Relaxed structures: Fm-3m TiN(100) on Pm-3m SrTiO3(100)

8 cells of TiN(100) on 5 of SrTiO3(100), with [010] along [012]; the film is strained by +3.1% and +3.1% in the plane and −1.0% along its normal. The learned potential PET-MAD placed the film on the substrate, for up to three pairs of terminations. DFT then relaxed up to 6 Å on each side of the interface, with the rest of the substrate held and the rest of the film rigid, and the same atoms of each slab alone.

The interface (48 N, 75 O, 25 Sr and 73 Ti atoms), relaxed in r2SCAN+rVV10:
221
Lattice="3.902 7.804 0 -7.804 3.902 0 0 0 44.8" pbc="T T F"
O -1.954 1.948 7.257
O -5.856 5.85 7.257
O -1.954 5.85 7.257
O 1.948 5.85 7.257
O -1.954 9.752 7.257
Sr -7.8 3.904 7.466
Sr -3.898 3.904 7.466
Sr 0.004 3.904 7.466
Sr -3.898 7.806 7.466
Sr 0.004 7.806 7.466
O -0.001 1.949 9.204
Ti -1.95 1.952 9.158
O -5.854 3.9 9.203
O -1.952 3.9 9.203
O 1.95 3.9 9.203
Ti -5.852 5.854 9.158
O -3.903 5.851 9.204
Ti -1.95 5.854 9.158
O -0.001 5.851 9.204
Ti 1.952 5.854 9.158
O -1.952 7.802 9.203
O 1.95 7.802 9.203
O -3.903 9.753 9.204
Ti -1.95 9.756 9.158
O -0.001 9.753 9.204
O -1.952 1.949 11.169
Sr -7.802 3.903 11.211
Sr -3.9 3.903 11.211
Sr 0.002 3.903 11.211
O -5.854 5.851 11.169
O -1.952 5.851 11.169
O 1.95 5.851 11.169
Sr -3.9 7.805 11.211
Sr 0.002 7.805 11.211
O -1.952 9.753 11.169
O -3.902 1.951 13.104
Ti -1.951 1.951 13.104
O 0 1.951 13.104
O -5.853 3.902 13.104
O -1.951 3.902 13.104
O 1.951 3.902 13.104
Ti -5.853 5.853 13.104
O -3.902 5.853 13.104
Ti -1.951 5.853 13.104
O 0 5.853 13.104
Ti 1.951 5.853 13.104
O -1.951 7.804 13.104
O 1.951 7.804 13.104
O -3.902 9.755 13.104
Ti -1.951 9.755 13.104
Sr 0 0 15.055
O -1.951 1.951 15.055
Sr -3.902 3.902 15.055
Sr 0 3.902 15.055
O -5.853 5.853 15.055
O -1.951 5.853 15.055
O 1.951 5.853 15.055
Sr -3.902 7.804 15.055
Sr 0 7.804 15.055
O -1.951 9.755 15.055
O -3.902 1.951 17.006
Ti -1.951 1.951 17.006
O 0 1.951 17.006
O -5.853 3.902 17.006
O -1.951 3.902 17.006
O 1.951 3.902 17.006
Ti -5.853 5.853 17.006
O -3.902 5.853 17.006
Ti -1.951 5.853 17.006
O 0 5.853 17.006
Ti 1.951 5.853 17.006
O -1.951 7.804 17.006
O 1.951 7.804 17.006
O -3.902 9.755 17.006
Ti -1.951 9.755 17.006
Sr 0 0 18.957
O -1.951 1.951 18.957
Sr -3.902 3.902 18.957
Sr 0 3.902 18.957
O -5.853 5.853 18.957
O -1.951 5.853 18.957
O 1.951 5.853 18.957
Sr -3.902 7.804 18.957
Sr 0 7.804 18.957
O -1.951 9.755 18.957
O -0.032 5.813 20.824
O -3.87 1.947 20.937
Ti -1.968 1.911 20.877
O 0.019 1.961 20.87
O -5.842 3.913 20.871
O -3.891 5.84 20.892
Ti -5.82 5.854 20.858
Ti -1.934 5.876 20.877
Ti 1.888 5.865 20.88
O -5.816 7.804 20.89
O -1.947 7.837 20.9
O 1.976 7.77 20.854
Ti -1.935 9.739 20.864
O -1.961 3.898 21.039
O -3.897 9.751 21.025
Sr 0.054 3.78 22.65
Sr -7.747 3.922 22.593
Sr -3.917 3.934 22.775
Sr -3.969 7.782 22.754
O -1.75 1.617 22.923
O 1.533 5.76 22.932
O -2.04 6.159 22.929
O -1.741 9.966 22.927
O -5.798 5.896 22.961
Sr -0.092 7.935 23.244
O -1.823 3.839 24.129
O -4.067 9.818 24.128
Ti -1.98 5.468 24.648
Ti -2.42 10.054 24.656
Ti -1.566 1.786 24.78
Ti 1.806 5.739 24.779
O 0.197 2.698 25.027
O -6.381 4.128 25.042
O -3.857 5.425 25.033
Ti -5.763 6.004 24.991
O -0.226 6.017 25.031
O 2.075 7.597 25.031
O -5.213 7.863 25.018
O -3.244 2.11 25.193
O -1.755 8.488 25.189
N -1.78 4.215 27.021
N 1.266 5.24 27.034
N -3.669 9.983 27.021
N -0.928 1.353 27.055
Ti -0.023 3.117 27.058
Ti -6.533 3.989 27.105
Ti -3.633 5.213 27.106
N -5.715 6.069 27.053
Ti -0.619 6.148 27.137
Ti 2.096 7.314 27.125
Ti -4.703 8.173 27.076
Ti -2.986 2.251 27.173
N -4.766 3.15 27.163
N -2.74 7.037 27.152
N 0.174 8.073 27.22
Ti -1.75 8.829 27.169
N 0.164 3.207 29.121
Ti 1.201 5.164 29.15
Ti -5.682 6.094 29.124
N -4.698 8.066 29.134
Ti -0.791 1.234 29.17
N -2.787 2.231 29.203
Ti -4.735 3.264 29.229
N -6.672 4.169 29.151
Ti -1.782 4.22 29.171
N -3.741 5.138 29.161
N -0.78 6.117 29.177
Ti -2.794 7.024 29.209
N 2.134 7.11 29.174
N -1.784 9.011 29.206
Ti -3.767 10.053 29.164
Ti 0.216 8.011 29.264
Ti 0.134 3.198 31.234
Ti -6.661 4.133 31.241
Ti -3.697 5.147 31.248
Ti -4.699 8.101 31.235
N -0.805 1.258 31.265
Ti -2.778 2.249 31.257
N -4.717 3.187 31.294
N -1.777 4.162 31.273
N 1.153 5.132 31.258
N -5.696 6.127 31.25
Ti -0.804 6.099 31.252
N -2.761 7.097 31.287
Ti 2.145 7.111 31.252
N 0.168 8.076 31.308
Ti -1.807 9.022 31.258
N -3.728 10.014 31.268
N -2.756 2.219 33.334
N 0.17 3.194 33.334
N -6.658 4.17 33.334
N -3.732 5.145 33.334
N -0.805 6.121 33.334
N 2.121 7.096 33.334
N -4.707 8.072 33.334
N -1.781 9.047 33.334
Ti -0.809 1.243 33.357
Ti -4.711 3.194 33.357
Ti -1.784 4.169 33.357
Ti 1.142 5.145 33.357
Ti -5.686 6.12 33.357
Ti -2.76 7.096 33.357
Ti 0.167 8.071 33.357
Ti -3.735 10.022 33.357
N -0.806 1.242 35.44
Ti -2.758 2.217 35.42
N -4.708 3.193 35.44
Ti 0.169 3.192 35.42
Ti -6.66 4.168 35.42
N -1.781 4.169 35.44
Ti -3.733 5.143 35.42
N 1.145 5.144 35.44
N -5.683 6.12 35.44
Ti -0.807 6.119 35.42
N -2.757 7.095 35.44
Ti 2.12 7.094 35.42
Ti -4.709 8.07 35.42
N 0.17 8.071 35.44
Ti -1.782 9.045 35.42
N -3.732 10.022 35.44
Ti -0.805 1.241 37.392
Ti -4.707 3.192 37.392
Ti -1.78 4.168 37.392
Ti 1.146 5.143 37.392
Ti -5.682 6.119 37.392
Ti -2.756 7.094 37.392
Ti 0.171 8.069 37.392
Ti -3.731 10.02 37.392
N -2.754 2.219 37.546
N 0.173 3.195 37.546
N -6.656 4.17 37.546
N -3.729 5.146 37.546
N -0.803 6.121 37.546
N 2.124 7.097 37.546
N -4.705 8.072 37.546
N -1.778 9.048 37.546

The strained slab of Fm-3m TiN(100) alone (48 N and 48 Ti atoms), relaxed in r2SCAN+rVV10:
96
Lattice="3.902 7.804 0 -7.804 3.902 0 0 0 24" pbc="T T F"
N -0.796 1.271 6.766
N -4.707 3.193 6.766
N -1.763 4.175 6.766
N 1.146 5.145 6.766
N -5.69 6.143 6.766
N -2.747 7.125 6.766
N 0.162 8.094 6.766
N -3.714 10.028 6.766
Ti -2.751 2.233 6.913
Ti 0.176 3.208 6.927
Ti -6.653 4.184 6.91
Ti -3.727 5.16 6.893
Ti -0.8 6.133 6.91
Ti 2.127 7.109 6.893
Ti -4.703 8.085 6.913
Ti -1.777 9.061 6.927
Ti -0.829 1.186 8.902
N -2.751 2.233 8.86
N 0.176 3.208 8.858
Ti -4.674 3.278 8.902
N -6.653 4.184 8.862
Ti -1.841 4.223 8.902
N -3.727 5.159 8.86
Ti 1.178 5.231 8.902
Ti -5.613 6.094 8.902
N -0.8 6.134 8.862
Ti -2.778 7.04 8.902
N 2.126 7.11 8.86
Ti 0.24 8.046 8.902
N -4.702 8.085 8.859
N -1.776 9.061 8.858
Ti -3.791 10.077 8.902
Ti -2.75 2.233 10.949
Ti -6.653 4.185 10.944
Ti -3.727 5.16 10.94
Ti -0.8 6.133 10.944
Ti 2.127 7.109 10.94
Ti -4.703 8.085 10.95
N -0.797 1.269 10.981
N -4.705 3.196 10.981
Ti 0.177 3.208 10.961
N -1.766 4.175 10.981
N 1.148 5.147 10.981
N -5.687 6.143 10.981
N -2.748 7.122 10.981
N 0.166 8.094 10.981
Ti -1.776 9.061 10.961
N -3.717 10.028 10.981
N -2.749 2.233 13.033
N 0.178 3.208 13.033
N -6.651 4.184 13.033
N -3.724 5.159 13.033
N -0.798 6.135 13.033
N 2.129 7.11 13.033
N -4.7 8.086 13.033
N -1.773 9.061 13.033
Ti -0.802 1.257 13.056
Ti -4.703 3.208 13.056
Ti -1.777 4.183 13.056
Ti 1.15 5.159 13.056
Ti -5.679 6.134 13.056
Ti -2.753 7.11 13.056
Ti 0.174 8.085 13.056
Ti -3.728 10.036 13.056
N -0.798 1.256 15.139
Ti -2.75 2.231 15.119
N -4.7 3.207 15.139
Ti 0.176 3.207 15.119
Ti -6.652 4.182 15.119
N -1.774 4.183 15.139
Ti -3.726 5.157 15.119
N 1.153 5.158 15.139
N -5.676 6.134 15.139
Ti -0.799 6.133 15.119
N -2.749 7.109 15.139
Ti 2.127 7.108 15.119
Ti -4.701 8.084 15.119
N 0.177 8.085 15.139
Ti -1.775 9.059 15.119
N -3.725 10.036 15.139
Ti -0.798 1.255 17.091
Ti -4.7 3.206 17.091
Ti -1.773 4.182 17.091
Ti 1.153 5.157 17.091
Ti -5.675 6.133 17.091
Ti -2.749 7.108 17.091
Ti 0.178 8.084 17.091
Ti -3.724 10.034 17.091
N -2.747 2.233 17.245
N 0.18 3.209 17.245
N -6.649 4.184 17.245
N -3.722 5.16 17.245
N -0.796 6.135 17.245
N 2.131 7.111 17.245
N -4.698 8.086 17.245
N -1.771 9.062 17.245

The interface (48 N, 75 O, 25 Sr and 73 Ti atoms), relaxed in r2SCAN+rVV10:
221
Lattice="3.902 7.804 0 -7.804 3.902 0 0 0 44.8" pbc="T T F"
O -3.856 1.98 7.184
O 0.046 1.979 7.184
O -5.815 3.937 7.178
O -1.913 3.937 7.178
O -3.856 5.881 7.184
O 0.046 5.881 7.184
O -5.815 7.839 7.178
O -1.913 7.839 7.178
O 1.989 7.839 7.178
O -3.856 9.783 7.184
Ti -2.012 1.904 7.272
Ti -5.914 5.806 7.272
Ti -2.012 5.806 7.272
Ti 1.89 5.806 7.272
Ti -2.012 9.708 7.272
Sr -3.937 3.886 9.012
Sr -0.035 3.886 9.012
Sr -3.937 7.787 9.012
Sr -0.035 7.787 9.012
Sr 3.867 7.787 9.012
O -1.932 1.957 9.113
O -5.834 5.859 9.113
O -1.932 5.859 9.113
O 1.97 5.859 9.113
O -1.932 9.761 9.113
Ti -1.994 1.948 11.081
O -3.88 1.952 11.063
O 0.022 1.952 11.063
O -5.825 3.902 11.064
O -1.923 3.902 11.064
Ti -5.896 5.85 11.081
Ti -1.994 5.85 11.081
Ti 1.908 5.85 11.081
O -3.88 5.854 11.063
O 0.022 5.854 11.063
O -5.825 7.804 11.064
O -1.923 7.804 11.064
O 1.979 7.804 11.064
O -3.88 9.756 11.063
Ti -1.994 9.752 11.081
Sr 0 0 13.002
O -1.951 1.951 13.002
Sr -3.902 3.902 13.002
Sr 0 3.902 13.002
O -5.853 5.853 13.002
O -1.951 5.853 13.002
O 1.951 5.853 13.002
Sr -3.902 7.804 13.002
Sr 0 7.804 13.002
O -1.951 9.755 13.002
O -3.902 1.951 14.953
Ti -1.951 1.951 14.953
O 0 1.951 14.953
O -5.853 3.902 14.953
O -1.951 3.902 14.953
O 1.951 3.902 14.953
Ti -5.853 5.853 14.953
O -3.902 5.853 14.953
Ti -1.951 5.853 14.953
O 0 5.853 14.953
Ti 1.951 5.853 14.953
O -1.951 7.804 14.953
O 1.951 7.804 14.953
O -3.902 9.755 14.953
Ti -1.951 9.755 14.953
Sr 0 0 16.904
O -1.951 1.951 16.904
Sr -3.902 3.902 16.904
Sr 0 3.902 16.904
O -5.853 5.853 16.904
O -1.951 5.853 16.904
O 1.951 5.853 16.904
Sr -3.902 7.804 16.904
Sr 0 7.804 16.904
O -1.951 9.755 16.904
O -3.902 1.951 18.855
Ti -1.951 1.951 18.855
O 0 1.951 18.855
O -5.853 3.902 18.855
O -1.951 3.902 18.855
O 1.951 3.902 18.855
Ti -5.853 5.853 18.855
O -3.902 5.853 18.855
Ti -1.951 5.853 18.855
O 0 5.853 18.855
Ti 1.951 5.853 18.855
O -1.951 7.804 18.855
O 1.951 7.804 18.855
O -3.902 9.755 18.855
Ti -1.951 9.755 18.855
O -1.915 1.95 20.817
Sr -3.858 3.905 20.752
Sr -0.017 3.927 20.759
O 1.941 5.841 20.827
O -5.907 5.86 20.828
O -1.941 5.905 20.831
Sr -3.909 7.804 20.754
Sr 0.022 7.778 20.76
Sr 3.856 7.794 20.757
O -1.944 9.712 20.814
O -5.869 3.872 22.707
O -1.923 3.939 22.685
Ti -5.879 5.829 22.703
O -3.956 5.881 22.703
Ti -1.929 9.735 22.681
O 0.014 9.745 22.689
O -0.004 1.93 22.83
Ti -1.941 1.971 22.792
O 1.894 3.852 22.847
Ti -1.971 5.868 22.828
O -1.929 7.818 22.841
O 1.968 7.824 22.818
O -3.849 9.706 22.759
Ti 1.938 5.84 22.859
O -0.018 5.878 22.903
Sr -3.933 3.918 24.446
Sr -0.116 3.861 24.514
Sr -3.927 7.729 24.495
Sr 0.054 7.963 24.5
Sr -3.795 11.593 24.479
O 2.142 5.826 24.673
O -2.033 2.221 24.755
O -2.266 5.84 24.771
O -5.902 5.531 24.922
O -1.666 9.811 24.915
Ti -5.983 5.363 26.892
Ti -1.513 9.801 26.907
N -4.016 4.055 27.016
N -0.138 2.082 27.075
Ti -2.113 2.73 27.08
N -1.021 4.972 27.123
Ti -2.775 5.883 27.065
N -5.079 7.085 27.091
N -2.152 7.891 27.07
N 0.798 8.763 27.097
N -3.244 10.799 27.07
N 1.734 5.978 27.305
Ti 0.812 4.145 27.411
Ti -0.07 6.913 27.403
Ti 2.708 7.79 27.372
Ti -4.255 8.936 27.367
Ti -4.093 4.007 29.079
N -6.008 5.007 29.123
N -3.084 5.94 29.149
N -1.184 9.876 29.119
Ti -0.166 2.034 29.229
N -2.141 3.007 29.152
Ti -4.978 6.817 29.248
Ti -2.163 7.93 29.227
Ti 0.709 9.013 29.235
Ti -2.98 10.914 29.232
N 0.797 4.015 29.298
Ti -1.278 4.902 29.253
N -0.181 6.939 29.29
N 2.748 7.91 29.272
N -4.09 8.894 29.275
Ti 1.797 5.972 29.378
N -0.173 2.055 31.327
Ti -2.106 2.992 31.27
N -4.091 4.008 31.283
Ti 0.777 4.006 31.335
Ti -6.054 5.025 31.285
N -1.168 4.975 31.328
Ti -3.066 5.988 31.271
N -5.046 6.921 31.321
Ti -0.187 6.958 31.334
N -2.131 7.917 31.325
Ti 2.766 7.919 31.317
Ti -4.08 8.865 31.315
N 0.781 8.901 31.321
Ti -1.192 9.839 31.282
N -3.09 10.852 31.315
N 1.768 5.963 31.399
Ti -0.181 2.059 33.408
N -2.129 3.035 33.385
Ti -4.084 4.01 33.408
N 0.798 4.01 33.385
N -6.031 4.986 33.385
Ti -1.157 4.986 33.408
N -3.104 5.962 33.385
Ti 1.769 5.961 33.408
Ti -5.059 6.937 33.408
N -0.178 6.937 33.385
Ti -2.132 7.912 33.408
N 2.749 7.912 33.385
N -4.08 8.888 33.385
Ti 0.794 8.888 33.408
N -1.153 9.863 33.385
Ti -3.108 10.839 33.408
N -0.178 2.059 35.491
Ti -2.13 3.033 35.471
N -4.08 4.01 35.491
Ti 0.796 4.009 35.471
Ti -6.032 4.984 35.471
N -1.154 4.985 35.491
Ti -3.106 5.96 35.471
N 1.773 5.961 35.491
N -5.056 6.936 35.491
Ti -0.179 6.935 35.471
N -2.129 7.912 35.491
Ti 2.747 7.911 35.471
Ti -4.081 8.886 35.471
N 0.797 8.887 35.491
Ti -1.155 9.862 35.471
N -3.105 10.838 35.491
Ti -0.178 2.057 37.443
Ti -4.08 4.008 37.443
Ti -1.153 4.984 37.443
Ti 1.773 5.959 37.443
Ti -5.055 6.935 37.443
Ti -2.129 7.91 37.443
Ti 0.798 8.886 37.443
Ti -3.104 10.837 37.443
N -2.127 3.036 37.597
N 0.8 4.011 37.597
N -6.029 4.987 37.597
N -3.102 5.962 37.597
N -0.176 6.938 37.597
N 2.751 7.913 37.597
N -4.078 8.889 37.597
N -1.151 9.864 37.597
